Relaxed crystal structures

RhPdSi (Pnma), relaxed in r2SCAN:
{"group": "Pnma", "cell": {"a": 5.981, "b": 3.863, "c": 7.157}, "sites": [["Pd", "4c", 0.0329, 0.25, 0.1713], ["Rh", "4c", 0.151, 0.25, 0.5684], ["Si", "4c", 0.26, 0.25, 0.8817]]}

PdPtSi (Pnma), relaxed in r2SCAN:
{"group": "Pnma", "cell": {"a": 6.422, "b": 3.756, "c": 7.218}, "sites": [["Pd", "4c", 0.0291, 0.25, 0.1544], ["Pt", "4c", 0.1399, 0.25, 0.575], ["Si", "4c", 0.2575, 0.25, 0.8815]]}

PdPtSi (P4/nmm), no spin, relaxed in r2SCAN:
{"group": "P4/nmm", "origin": 2, "cell": {"a": 3.814, "c": 6.206}, "sites": [["Pt", "2a", 0.75, 0.25, 0], ["Pd", "2c", 0.25, 0.25, 0.6188], ["Si", "2c", 0.25, 0.25, 0.2505]]}

PdPtSi (P-62m), relaxed in r2SCAN:
{"group": "P-62m", "cell": {"a": 6.408, "c": 3.645}, "sites": [["Pt", "3f", 0.2672, 0, 0], ["Pd", "3g", 0.6068, 0, 0.5], ["Si", "2c", "1/3", "2/3", 0], ["Si", "1b", 0, 0, 0.5]]}
